Relaxed structures from a DFT study of Ga on Si's site at the Si core of the basal 30° Shockley partial in SiC (P63mc)

They can include metastable forms and reference structures, such as a clean host or a free molecule. Learned potentials proposed many of the starting structures, and made any amorphous part.

The defect in the dipole's cell (C448GaSi447, charge -1), relaxed in r2SCAN:
896
Lattice="19.1785 -20.1684 -0.681 18.2296 20.1684 0.7312 0 0 12.3107" pbc="T T T"
Si 11.869 0.264 0.047
Si 20.818 -2.199 0.134
C 15.395 -0.33 0.088
C 17.276 -17.958 0.191
Si 20.835 -17.333 0.195
C 20.888 -15.442 0.248
C 20.896 -5.354 0.242
Si 19.106 -4.728 0.229
C 19.051 -2.834 0.159
C 24.428 -2.806 0.186
Si 15.492 -2.219 0.194
Si 26.206 -2.138 0.195
C 15.554 -15.434 0.284
Si 19.112 -14.81 0.259
C 19.142 -12.914 0.29
C 24.502 -12.927 0.314
Si 15.582 -12.289 0.325
Si 20.925 -12.29 0.291
C 15.594 -10.402 0.325
C 20.933 -10.399 0.302
Si 17.369 -9.772 0.302
Si 22.714 -9.763 0.323
C 17.363 -7.879 0.284
C 22.706 -7.863 0.317
Si 15.583 -7.26 0.299
Si 20.919 -7.244 0.284
C 15.563 -5.374 0.272
Si 13.782 -4.756 0.312
Si 24.472 -4.697 0.279
C 13.742 -2.862 0.276
Si 10.25 -2.318 0.337
C 13.805 -12.9 0.364
C 10.257 -10.388 0.428
C 26.288 -10.405 0.384
Si 12.036 -9.774 0.376
C 12.033 -7.889 0.357
Si 10.253 -7.285 0.418
Si 26.285 -7.211 0.392
C 10.249 -5.412 0.422
C 26.28 -5.302 0.358
Si 28.07 -9.768 0.451
C 28.066 -7.857 0.477
Si 8.479 -4.785 0.496
Si 29.895 -4.698 0.544
C 8.486 -2.906 0.535
C 31.674 -5.353 0.597
C 29.943 -2.806 0.605
Si 8.667 0.247 0.592
C 3.22 -2.845 0.666
Si 4.997 -2.222 0.65
Si 31.759 -2.197 0.69
C 5.074 -0.328 0.748
C 31.898 -0.318 0.834
Si 3.325 0.312 0.777
Si 35.422 0.32 0.837
Si 30.162 0.347 0.909
C 3.427 2.202 0.873
Si 7.05 2.787 0.938
C 8.848 2.114 0.989
C 30.304 2.195 1.016
Si 33.741 2.843 0.96
C 7.09 4.684 0.996
Si 5.303 5.338 0.964
Si 7.111 7.86 1.04
Si 10.698 5.296 1.122
Si 32.012 5.372 1.069
C 10.69 7.211 1.124
Ga 28.489 2.988 1.152
C 28.487 4.947 1.163
Si 26.717 5.435 1.24
C 26.695 7.318 1.233
Si 12.472 7.852 1.206
Si 28.488 7.898 1.173
C 12.464 9.752 1.216
Si 24.927 10.4 1.228
C 24.928 12.283 1.223
Si 12.472 12.923 1.248
C 25 2.248 1.315
C 12.497 4.683 1.259
C 23.182 4.752 1.323
Si 16.078 5.349 1.328
Si 21.407 5.37 1.343
C 16.052 7.245 1.284
C 21.383 7.264 1.31
Si 17.828 7.875 1.305
Si 23.155 7.894 1.285
C 17.817 9.764 1.293
C 23.149 9.777 1.266
Si 14.248 10.389 1.262
Si 19.597 10.398 1.293
C 14.253 12.289 1.282
C 19.603 12.292 1.3
Si 17.827 12.914 1.309
Si 23.158 12.908 1.27
C 17.853 14.803 1.339
C 23.173 14.792 1.301
Si 16.08 15.437 1.339
Si 21.409 15.431 1.337
Si 25.081 0.348 1.436
C 14.34 2.189 1.423
C 19.703 2.215 1.429
Si 12.524 2.785 1.354
Si 17.918 2.836 1.428
Si 23.231 2.862 1.371
C 17.864 4.726 1.359
C 16.133 17.331 1.4
Si 17.921 17.963 1.417
C 23.341 -0.299 1.526
Si 19.808 0.32 1.535
C 18.006 19.858 1.495
C 18.058 -0.322 1.575
Si 14.453 0.298 1.601
C 19.934 -17.96 1.72
Si 18.168 -17.33 1.739
C 16.394 -2.846 1.733
C 21.728 -2.824 1.695
Si 18.151 -2.21 1.686
Si 23.501 -2.181 1.689
C 12.663 -0.352 1.695
C 18.217 -15.439 1.793
Si 16.444 -14.807 1.822
Si 21.792 -14.816 1.797
C 21.819 -12.916 1.828
Si 18.251 -12.291 1.834
C 18.261 -10.402 1.84
Si 20.038 -9.768 1.838
C 14.696 -7.878 1.847
C 20.031 -7.872 1.824
Si 18.248 -7.253 1.816
C 18.226 -5.365 1.781
C 23.58 -5.339 1.819
Si 16.442 -4.739 1.793
Si 21.782 -4.718 1.775
C 27.205 -2.726 1.815
Si 12.829 -2.234 1.808
C 16.472 -12.912 1.854
Si 12.924 -12.27 1.916
Si 23.606 -12.294 1.85
C 12.931 -10.391 1.907
C 23.61 -10.397 1.869
Si 14.703 -9.77 1.867
Si 25.394 -9.76 1.914
C 25.387 -7.85 1.92
Si 12.914 -7.266 1.883
Si 23.597 -7.231 1.861
C 12.895 -5.378 1.867
Si 11.114 -4.758 1.944
Si 27.19 -4.653 1.903
Si 9.364 -9.774 1.975
C 9.362 -7.896 1.962
Si 7.589 -7.276 2.022
Si 28.965 -7.223 2.034
C 7.597 -5.399 2.046
C 11.067 -2.831 1.951
C 28.975 -5.321 2.051
Si 5.838 -4.75 2.105
Si 7.665 -2.26 2.117
Si 29.051 -2.152 2.142
Si 32.581 -4.724 2.161
C 5.876 -2.856 2.163
C 32.635 -2.832 2.23
Si 2.347 -2.209 2.216
C 7.826 -0.367 2.195
Si 34.431 -2.201 2.267
C 2.421 -0.314 2.293
Si 0.667 0.318 2.316
Si 6.025 0.287 2.277
C 29.272 -0.292 2.449
C 34.527 -0.308 2.366
Si 32.766 0.331 2.399
Si 27.625 0.557 2.353
C 6.126 2.174 2.444
Si 4.344 2.819 2.429
C 32.865 2.219 2.504
C 4.395 4.713 2.487
Si 9.781 2.726 2.619
Si 31.098 2.85 2.551
C 9.791 4.645 2.625
C 31.125 4.749 2.612
Si 8.001 5.309 2.559
C 8.008 7.221 2.585
Si 29.366 5.432 2.688
C 29.384 7.316 2.716
Si 9.792 7.849 2.653
C 9.787 9.754 2.68
Si 11.569 10.392 2.746
C 27.57 2.323 2.798
Si 25.852 2.908 2.838
C 25.827 4.791 2.798
Si 13.395 5.329 2.8
Si 24.06 5.394 2.845
C 13.375 7.23 2.761
C 24.04 7.283 2.822
Si 15.154 7.865 2.811
Si 20.494 7.883 2.846
Si 25.816 7.908 2.777
C 15.143 9.758 2.807
C 20.485 9.77 2.83
C 25.813 9.784 2.762
Si 16.925 10.393 2.829
Si 22.263 10.401 2.81
C 11.569 12.298 2.772
C 16.932 12.29 2.843
C 22.267 12.291 2.811
Si 15.152 12.914 2.831
Si 20.495 12.914 2.839
C 11.607 2.135 2.896
C 22.354 2.229 2.931
C 15.19 4.713 2.868
C 20.526 4.736 2.894
Si 18.746 5.36 2.89
C 18.72 7.255 2.851
C 15.179 14.805 2.862
C 20.516 14.801 2.87
Si 18.748 15.435 2.888
C 18.795 17.329 2.946
C 26.044 -0.265 2.991
Si 22.448 0.335 3.046
C 17.036 2.206 2.976
Si 15.239 2.823 2.95
Si 20.578 2.847 2.953
C 15.403 -0.334 3.132
C 20.698 -0.312 3.093
Si 17.15 0.31 3.089
C 19.049 -2.834 3.24
Si 20.815 -2.199 3.214
C 17.279 -17.957 3.272
Si 20.837 -17.333 3.271
C 20.889 -15.442 3.326
Si 19.113 -14.81 3.336
C 15.564 -5.375 3.347
C 20.895 -5.355 3.322
Si 19.105 -4.729 3.308
C 13.743 -2.866 3.333
C 24.443 -2.795 3.262
Si 15.492 -2.223 3.259
Si 26.231 -2.119 3.278
Si 11.792 0.254 3.295
C 15.556 -15.433 3.362
C 13.809 -12.903 3.442
C 19.142 -12.914 3.368
C 24.5 -12.924 3.391
Si 15.585 -12.29 3.401
Si 20.925 -12.29 3.368
C 15.594 -10.403 3.4
C 20.932 -10.399 3.38
Si 17.369 -9.773 3.379
Si 22.714 -9.764 3.401
C 12.033 -7.89 3.434
C 17.363 -7.879 3.361
C 22.705 -7.864 3.396
Si 15.583 -7.261 3.376
Si 20.918 -7.245 3.362
C 26.282 -5.302 3.435
Si 13.783 -4.758 3.384
Si 24.477 -4.691 3.355
C 10.255 -10.382 3.508
C 26.288 -10.405 3.462
Si 12.036 -9.773 3.452
Si 28.071 -9.768 3.528
Si 10.252 -7.287 3.486
Si 26.285 -7.211 3.469
C 10.248 -5.414 3.492
C 28.067 -7.857 3.554
Si 8.476 -4.791 3.585
Si 29.892 -4.698 3.626
C 8.474 -2.917 3.646
Si 10.229 -2.317 3.598
C 31.671 -5.353 3.675
C 3.22 -2.844 3.737
C 29.935 -2.804 3.693
Si 4.999 -2.222 3.719
Si 31.747 -2.184 3.773
C 5.083 -0.327 3.792
Si 3.329 0.312 3.834
Si 8.594 0.262 3.841
C 31.86 -0.293 3.93
Si 35.424 0.322 3.915
C 3.429 2.202 3.948
Si 30.097 0.358 3.998
Si 7.036 2.802 4.023
Si 33.746 2.845 4.039
Si 5.3 5.343 4.042
C 8.812 2.138 4.085
C 30.208 2.242 4.106
C 7.082 4.694 4.075
Si 32.015 5.371 4.141
Si 7.111 7.86 4.118
C 10.218 -0.507 4.16
Si 28.466 2.919 4.236
C 28.487 4.804 4.244
Si 10.7 5.296 4.197
C 10.69 7.211 4.2
C 12.502 4.688 4.33
Si 26.715 5.413 4.315
C 26.71 7.299 4.309
Si 12.473 7.852 4.283
Si 28.489 7.912 4.252
C 12.464 9.752 4.294
C 23.149 9.778 4.344
Si 14.248 10.389 4.34
Si 24.926 10.402 4.306
C 24.928 12.285 4.301
Si 12.471 12.923 4.326
Si 23.158 12.909 4.346
C 24.979 2.26 4.401
Si 12.537 2.795 4.426
C 17.863 4.725 4.437
C 23.179 4.754 4.401
Si 16.076 5.348 4.406
Si 21.406 5.372 4.42
C 16.051 7.244 4.362
C 21.382 7.265 4.388
Si 17.828 7.875 4.382
Si 23.154 7.895 4.362
C 17.817 9.764 4.371
Si 19.597 10.398 4.371
C 14.252 12.289 4.36
C 19.603 12.292 4.378
Si 17.827 12.914 4.386
C 17.853 14.804 4.418
C 23.173 14.793 4.374
Si 16.081 15.438 4.417
Si 21.409 15.431 4.412
Si 25.112 0.369 4.495
C 14.356 2.191 4.495
C 19.701 2.215 4.507
Si 17.915 2.835 4.506
Si 23.219 2.864 4.452
C 16.134 17.332 4.478
Si 17.922 17.964 4.495
C 23.359 -0.291 4.588
Si 19.798 0.32 4.615
C 18.006 19.858 4.575
C 18.04 -0.32 4.656
Si 14.537 0.297 4.663
C 19.938 -17.96 4.798
Si 18.17 -17.33 4.817
C 16.383 -2.842 4.811
C 21.732 -2.821 4.771
Si 18.144 -2.209 4.765
Si 23.505 -2.174 4.761
C 12.847 -0.367 4.751
C 18.218 -15.439 4.871
Si 16.445 -14.806 4.901
Si 21.789 -14.811 4.875
C 16.472 -12.911 4.932
C 21.818 -12.914 4.906
Si 18.251 -12.29 4.912
Si 23.606 -12.294 4.929
C 18.26 -10.401 4.917
C 23.61 -10.397 4.947
Si 14.707 -9.778 4.944
Si 20.038 -9.768 4.916
C 14.706 -7.892 4.924
C 20.03 -7.872 4.902
Si 18.246 -7.253 4.894
Si 23.598 -7.23 4.937
C 12.928 -5.418 4.945
C 18.222 -5.364 4.859
C 23.582 -5.337 4.895
Si 16.437 -4.737 4.871
Si 21.784 -4.716 4.852
C 27.196 -2.733 4.897
Si 12.874 -2.261 4.882
Si 12.924 -12.276 4.99
C 12.929 -10.395 4.984
Si 25.394 -9.759 4.991
C 9.364 -7.887 5.042
C 25.388 -7.849 4.998
Si 12.93 -7.286 4.961
Si 11.154 -4.837 5.018
Si 27.187 -4.656 4.982
C 11.168 -3.008 5.02
Si 9.365 -9.769 5.054
Si 7.587 -7.277 5.102
Si 28.964 -7.224 5.112
C 7.589 -5.404 5.126
C 28.972 -5.323 5.13
Si 5.828 -4.756 5.184
Si 32.581 -4.722 5.236
C 5.843 -2.869 5.243
Si 7.602 -2.252 5.199
Si 29.021 -2.143 5.221
C 32.637 -2.828 5.303
Si 2.354 -2.209 5.293
Si 34.432 -2.2 5.342
C 7.615 -0.358 5.295
C 2.44 -0.314 5.37
C 34.528 -0.306 5.439
Si 0.676 0.318 5.393
Si 5.929 0.303 5.368
C 29.161 -0.261 5.514
Si 32.772 0.333 5.468
C 6.102 2.188 5.525
Si 4.334 2.831 5.509
C 32.852 2.222 5.572
Si 31.095 2.864 5.634
C 4.389 4.72 5.565
Si 8.002 5.31 5.636
Si 9.8 2.74 5.687
C 9.797 4.652 5.702
C 31.128 4.754 5.69
C 8.008 7.221 5.662
Si 9.793 7.849 5.731
C 27.591 2.378 5.797
Si 29.37 5.421 5.76
C 13.373 7.228 5.839
C 29.378 7.3 5.779
C 9.787 9.754 5.757
C 25.815 9.781 5.837
Si 11.569 10.392 5.823
C 10.244 -0.515 5.9
Si 25.836 2.927 5.902
C 15.188 4.712 5.948
C 25.821 4.799 5.878
Si 13.393 5.325 5.881
Si 24.053 5.399 5.923
C 18.72 7.255 5.928
C 24.041 7.285 5.899
Si 15.153 7.865 5.889
Si 20.494 7.883 5.924
Si 25.82 7.903 5.853
C 15.143 9.757 5.885
C 20.485 9.771 5.908
Si 16.925 10.393 5.907
Si 22.263 10.402 5.887
C 11.569 12.298 5.85
C 16.931 12.29 5.92
C 22.268 12.292 5.889
Si 15.152 12.915 5.908
Si 20.495 12.915 5.917
C 15.178 14.806 5.94
C 20.518 14.802 5.948
C 25.946 -0.284 6.047
C 11.638 2.154 5.956
C 22.351 2.229 6.011
Si 15.235 2.822 6.031
Si 20.575 2.846 6.032
C 20.526 4.736 5.971
Si 18.746 5.36 5.968
Si 18.75 15.436 5.966
C 18.799 17.331 6.023
Si 22.457 0.336 6.115
Si 27.589 0.559 6.143
C 17.033 2.206 6.057
C 15.394 -0.33 6.243
C 20.705 -0.312 6.167
Si 11.869 0.265 6.202
Si 17.145 0.311 6.187
C 17.273 -17.956 6.346
C 19.051 -2.834 6.315
C 24.431 -2.8 6.341
Si 15.492 -2.219 6.349
Si 20.818 -2.199 6.289
Si 20.837 -17.333 6.35
C 15.554 -15.434 6.44
C 20.889 -15.442 6.404
Si 19.113 -14.809 6.414
C 19.143 -12.913 6.446
Si 20.925 -12.29 6.447
C 17.362 -7.879 6.44
Si 20.919 -7.244 6.439
C 15.562 -5.375 6.427
C 20.896 -5.354 6.398
Si 19.105 -4.729 6.385
Si 24.473 -4.695 6.434
C 13.742 -2.862 6.432
Si 26.209 -2.133 6.352
C 13.807 -12.902 6.519
C 24.502 -12.927 6.469
Si 15.584 -12.289 6.48
C 15.593 -10.403 6.48
C 20.933 -10.398 6.458
C 26.288 -10.404 6.54
Si 12.036 -9.775 6.531
Si 17.369 -9.773 6.457
Si 22.714 -9.763 6.479
C 12.033 -7.891 6.512
C 22.706 -7.862 6.473
Si 15.582 -7.261 6.454
Si 26.284 -7.21 6.548
C 26.28 -5.3 6.514
Si 13.782 -4.756 6.467
Si 10.25 -2.318 6.493
C 10.256 -10.388 6.583
Si 28.07 -9.768 6.606
C 28.066 -7.857 6.632
Si 10.252 -7.285 6.573
C 10.249 -5.412 6.577
Si 8.479 -4.785 6.651
Si 29.894 -4.696 6.699
C 8.486 -2.906 6.691
Si 8.667 0.247 6.747
C 31.672 -5.351 6.752
C 3.22 -2.845 6.821
C 29.939 -2.801 6.758
Si 4.998 -2.222 6.806
Si 31.752 -2.189 6.845
C 5.074 -0.328 6.904
Si 3.325 0.312 6.932
C 31.881 -0.296 6.991
Si 35.42 0.322 6.992
C 3.428 2.202 7.028
Si 30.14 0.348 7.064
C 8.848 2.114 7.144
Si 7.05 2.787 7.093
Si 33.739 2.845 7.115
Si 5.303 5.338 7.119
C 30.205 2.245 7.179
C 7.09 4.684 7.151
Si 32.015 5.373 7.224
Si 7.111 7.86 7.196
Si 28.48 2.977 7.3
C 28.493 4.833 7.319
Si 10.698 5.296 7.278
C 10.69 7.211 7.279
Si 28.489 7.903 7.328
C 12.497 4.683 7.414
Si 26.711 5.419 7.397
C 16.051 7.245 7.439
C 26.708 7.299 7.388
Si 12.472 7.853 7.361
Si 23.155 7.895 7.44
C 12.464 9.752 7.371
C 17.817 9.765 7.448
C 23.148 9.777 7.422
Si 14.248 10.39 7.417
Si 19.596 10.398 7.448
Si 24.926 10.398 7.383
C 14.252 12.29 7.437
C 24.927 12.282 7.379
Si 12.471 12.924 7.404
Si 23.158 12.908 7.425
C 24.993 2.253 7.473
Si 12.524 2.785 7.51
Si 23.221 2.864 7.529
C 17.863 4.726 7.514
C 23.18 4.753 7.478
Si 16.077 5.349 7.483
Si 21.405 5.372 7.499
C 21.383 7.265 7.465
Si 17.828 7.875 7.46
C 19.602 12.292 7.455
Si 17.827 12.915 7.464
C 17.852 14.804 7.495
C 23.173 14.792 7.456
Si 16.08 15.439 7.494
Si 21.409 15.431 7.492
Si 25.074 0.355 7.593
C 14.34 2.189 7.578
C 19.699 2.216 7.584
Si 17.916 2.837 7.583
C 16.132 17.333 7.555
Si 17.921 17.964 7.572
C 18.004 19.859 7.65
C 18.057 -0.322 7.731
C 23.341 -0.297 7.683
Si 19.806 0.321 7.691
Si 18.15 -2.21 7.842
Si 23.502 -2.179 7.845
C 12.663 -0.352 7.85
Si 14.452 0.298 7.756
C 19.935 -17.959 7.874
Si 18.169 -17.329 7.892
C 18.217 -15.439 7.948
C 18.225 -5.365 7.936
Si 16.442 -4.739 7.948
Si 21.782 -4.717 7.931
C 16.393 -2.846 7.888
C 21.729 -2.823 7.851
Si 16.445 -14.806 7.979
Si 21.792 -14.815 7.952
C 16.473 -12.912 8.009
C 21.82 -12.916 7.983
Si 18.251 -12.29 7.989
Si 23.606 -12.294 8.006
C 18.261 -10.401 7.995
C 23.61 -10.397 8.024
Si 14.702 -9.772 8.022
Si 20.039 -9.768 7.993
C 14.695 -7.88 8.002
C 20.031 -7.872 7.98
Si 12.913 -7.266 8.039
Si 18.248 -7.253 7.972
Si 23.597 -7.229 8.016
C 12.894 -5.378 8.023
C 23.581 -5.335 7.975
C 27.206 -2.721 7.972
Si 12.828 -2.234 7.963
Si 12.924 -12.277 8.07
C 12.928 -10.396 8.062
Si 9.364 -9.773 8.13
Si 25.394 -9.76 8.069
C 9.361 -7.895 8.117
C 25.387 -7.849 8.075
Si 11.114 -4.758 8.099
Si 27.19 -4.651 8.059
C 11.067 -2.831 8.106
Si 7.588 -7.276 8.177
Si 28.965 -7.222 8.189
C 7.597 -5.399 8.2
C 28.975 -5.319 8.206
Si 5.838 -4.75 8.261
Si 32.58 -4.721 8.315
C 5.876 -2.856 8.319
Si 7.665 -2.259 8.273
Si 29.052 -2.155 8.3
C 32.632 -2.826 8.382
Si 2.347 -2.209 8.371
Si 34.43 -2.2 8.421
C 7.827 -0.367 8.351
C 2.421 -0.314 8.448
Si 6.025 0.287 8.432
C 34.523 -0.306 8.52
Si 0.668 0.319 8.47
Si 27.637 0.555 8.503
C 29.276 -0.292 8.61
Si 32.761 0.331 8.557
C 6.126 2.174 8.6
C 32.849 2.22 8.649
Si 4.345 2.819 8.585
C 4.395 4.713 8.642
Si 31.091 2.86 8.723
Si 8.001 5.309 8.715
C 8.008 7.221 8.74
C 27.622 2.374 8.846
Si 9.781 2.726 8.775
C 9.791 4.645 8.781
C 31.127 4.752 8.77
Si 9.792 7.849 8.808
C 9.787 9.754 8.835
Si 29.368 5.417 8.855
C 13.375 7.23 8.916
C 29.378 7.298 8.859
Si 25.82 7.902 8.934
C 25.814 9.779 8.914
Si 11.569 10.392 8.901
C 11.569 12.299 8.927
Si 25.852 2.916 8.983
C 15.19 4.713 9.023
C 20.524 4.736 9.049
C 25.827 4.792 8.955
Si 13.395 5.329 8.955
Si 18.745 5.36 9.046
Si 24.056 5.395 9.002
C 18.719 7.255 9.006
C 24.043 7.283 8.977
Si 15.154 7.865 8.966
Si 20.494 7.883 9.002
C 15.143 9.758 8.962
C 20.485 9.77 8.985
Si 16.925 10.394 8.985
Si 22.262 10.401 8.965
C 16.931 12.29 8.998
C 22.266 12.291 8.967
Si 15.152 12.915 8.986
Si 20.495 12.914 8.995
C 15.178 14.807 9.017
C 20.516 14.801 9.025
Si 18.748 15.435 9.043
C 26.054 -0.245 9.146
C 11.607 2.135 9.052
C 17.035 2.206 9.132
C 22.346 2.23 9.084
Si 15.239 2.823 9.106
Si 20.573 2.847 9.107
C 18.795 17.329 9.1
C 20.697 -0.312 9.248
Si 17.15 0.31 9.245
Si 22.445 0.336 9.203
C 15.403 -0.334 9.287
C 17.279 -17.957 9.42
Si 20.837 -17.333 9.426
C 19.049 -2.834 9.395
C 24.448 -2.787 9.418
Si 15.492 -2.223 9.414
Si 20.815 -2.198 9.369
Si 26.238 -2.113 9.438
C 15.555 -15.434 9.516
C 20.889 -15.443 9.481
Si 19.113 -14.81 9.492
C 19.142 -12.914 9.523
C 24.5 -12.924 9.547
Si 20.925 -12.29 9.524
C 20.933 -10.399 9.535
Si 17.369 -9.772 9.534
C 17.363 -7.879 9.516
Si 15.583 -7.261 9.531
Si 20.918 -7.244 9.517
C 15.563 -5.375 9.502
C 20.895 -5.354 9.477
Si 13.783 -4.758 9.54
Si 19.105 -4.729 9.464
Si 24.479 -4.688 9.511
C 13.743 -2.866 9.488
Si 11.792 0.254 9.451
C 13.809 -12.902 9.596
Si 15.584 -12.289 9.556
C 15.594 -10.403 9.555
C 26.288 -10.404 9.617
Si 12.036 -9.773 9.607
Si 22.714 -9.764 9.556
C 12.033 -7.89 9.589
C 22.705 -7.864 9.55
Si 10.252 -7.287 9.641
Si 26.285 -7.21 9.624
C 10.248 -5.414 9.647
C 26.282 -5.301 9.59
C 10.255 -10.382 9.659
Si 28.071 -9.768 9.683
C 28.067 -7.857 9.709
Si 8.476 -4.791 9.74
C 31.672 -5.353 9.83
Si 29.893 -4.698 9.782
C 8.474 -2.917 9.802
C 29.936 -2.805 9.849
Si 10.229 -2.317 9.753
C 3.22 -2.844 9.893
Si 4.999 -2.222 9.875
Si 31.748 -2.186 9.93
C 5.083 -0.327 9.947
Si 3.329 0.311 9.989
Si 8.594 0.262 9.996
C 31.863 -0.295 10.087
Si 35.425 0.321 10.069
C 3.429 2.201 10.103
Si 30.1 0.355 10.166
C 8.812 2.138 10.241
Si 7.036 2.802 10.178
Si 33.746 2.844 10.19
C 7.082 4.694 10.23
Si 5.3 5.343 10.198
C 10.218 -0.507 10.315
C 30.208 2.24 10.262
Si 32.015 5.371 10.306
Si 7.111 7.86 10.273
Si 28.466 2.917 10.384
C 28.488 4.803 10.403
Si 10.7 5.296 10.352
C 10.69 7.211 10.356
Si 12.473 7.852 10.439
Si 28.489 7.911 10.405
C 12.464 9.752 10.449
C 24.977 2.263 10.539
C 12.502 4.687 10.485
Si 26.716 5.412 10.479
C 16.051 7.244 10.517
C 21.382 7.266 10.542
C 26.71 7.298 10.467
Si 17.828 7.875 10.538
Si 23.154 7.895 10.517
C 17.817 9.764 10.526
C 23.149 9.777 10.498
Si 14.248 10.389 10.495
Si 19.597 10.398 10.526
Si 24.926 10.401 10.459
C 14.253 12.289 10.515
C 19.603 12.292 10.533
C 24.928 12.284 10.454
Si 12.471 12.923 10.481
Si 17.827 12.914 10.542
Si 23.158 12.909 10.501
C 23.173 14.793 10.529
Si 12.537 2.795 10.581
Si 23.218 2.865 10.599
C 17.863 4.725 10.593
C 23.178 4.755 10.555
Si 16.076 5.348 10.562
Si 21.405 5.373 10.575
C 17.853 14.804 10.573
Si 16.081 15.438 10.572
Si 21.409 15.431 10.567
C 16.134 17.332 10.632
Si 17.922 17.963 10.65
C 23.36 -0.29 10.742
Si 25.114 0.373 10.656
C 14.356 2.191 10.65
C 19.7 2.215 10.663
Si 17.915 2.835 10.662
C 18.006 19.858 10.728
C 18.04 -0.32 10.811
Si 14.537 0.297 10.818
Si 19.797 0.32 10.77
C 21.733 -2.821 10.925
Si 18.144 -2.209 10.92
Si 23.507 -2.172 10.918
C 12.847 -0.367 10.907
C 19.937 -17.961 10.952
Si 18.169 -17.331 10.971
C 18.218 -15.44 11.026
Si 21.789 -14.812 11.031
Si 18.246 -7.253 11.05
C 18.222 -5.364 11.014
C 23.582 -5.337 11.048
Si 16.437 -4.737 11.026
Si 21.784 -4.716 11.007
C 16.383 -2.842 10.967
Si 12.874 -2.261 11.037
Si 16.444 -14.807 11.057
C 16.472 -12.912 11.087
C 21.818 -12.914 11.061
Si 12.925 -12.27 11.144
Si 18.25 -12.291 11.067
Si 23.606 -12.294 11.084
C 12.932 -10.39 11.139
C 18.26 -10.401 11.073
C 23.61 -10.397 11.102
Si 14.708 -9.775 11.1
Si 20.038 -9.768 11.071
Si 25.394 -9.76 11.147
C 14.707 -7.891 11.08
C 20.03 -7.872 11.058
Si 12.93 -7.286 11.117
Si 23.598 -7.23 11.092
C 12.928 -5.417 11.1
Si 27.189 -4.656 11.137
C 27.199 -2.735 11.052
Si 9.366 -9.77 11.209
C 9.364 -7.888 11.196
C 25.388 -7.849 11.153
Si 11.154 -4.838 11.173
C 11.167 -3.008 11.176
Si 7.588 -7.278 11.256
Si 28.965 -7.225 11.267
C 7.589 -5.404 11.281
C 28.973 -5.324 11.285
Si 5.828 -4.756 11.339
Si 32.583 -4.725 11.391
C 5.843 -2.869 11.398
Si 7.601 -2.252 11.354
Si 2.354 -2.209 11.449
Si 29.025 -2.143 11.381
C 32.64 -2.834 11.456
Si 34.434 -2.202 11.497
C 7.615 -0.358 11.451
C 2.44 -0.314 11.525
Si 0.676 0.317 11.548
Si 5.929 0.303 11.524
C 34.534 -0.309 11.593
Si 32.778 0.33 11.626
C 29.167 -0.268 11.676
C 6.102 2.188 11.68
C 32.869 2.219 11.717
Si 4.333 2.831 11.665
C 4.389 4.72 11.72
C 27.547 2.324 11.847
Si 9.8 2.739 11.842
Si 31.108 2.852 11.801
C 31.126 4.751 11.847
Si 8.002 5.31 11.791
C 8.008 7.221 11.818
C 9.797 4.652 11.858
Si 29.366 5.433 11.927
C 29.384 7.316 11.923
Si 9.793 7.849 11.886
C 9.787 9.754 11.912
Si 25.846 2.92 12.045
C 25.823 4.798 12.034
Si 13.393 5.325 12.036
C 13.373 7.228 11.995
Si 15.153 7.864 12.044
Si 25.816 7.909 12.01
C 15.143 9.757 12.04
C 25.814 9.786 11.989
Si 11.569 10.392 11.979
Si 22.263 10.402 12.043
C 11.569 12.298 12.005
C 22.268 12.292 12.044
C 10.244 -0.515 12.055
C 11.637 2.154 12.111
C 15.188 4.712 12.104
C 20.527 4.736 12.127
Si 18.747 5.36 12.123
Si 24.057 5.396 12.078
C 18.72 7.255 12.083
C 24.04 7.285 12.053
Si 20.495 7.883 12.08
C 20.485 9.77 12.063
Si 16.925 10.393 12.062
C 16.932 12.289 12.076
Si 15.153 12.914 12.064
Si 20.496 12.914 12.072
C 15.18 14.804 12.095
C 20.518 14.802 12.103
Si 18.75 15.436 12.121
C 25.942 -0.301 12.198
C 17.033 2.206 12.213
C 22.356 2.23 12.164
Si 15.236 2.822 12.187
Si 20.579 2.846 12.186
C 18.799 17.33 12.178
C 20.706 -0.312 12.321
Si 17.146 0.311 12.343
Si 22.459 0.335 12.27
Si 27.583 0.558 12.293
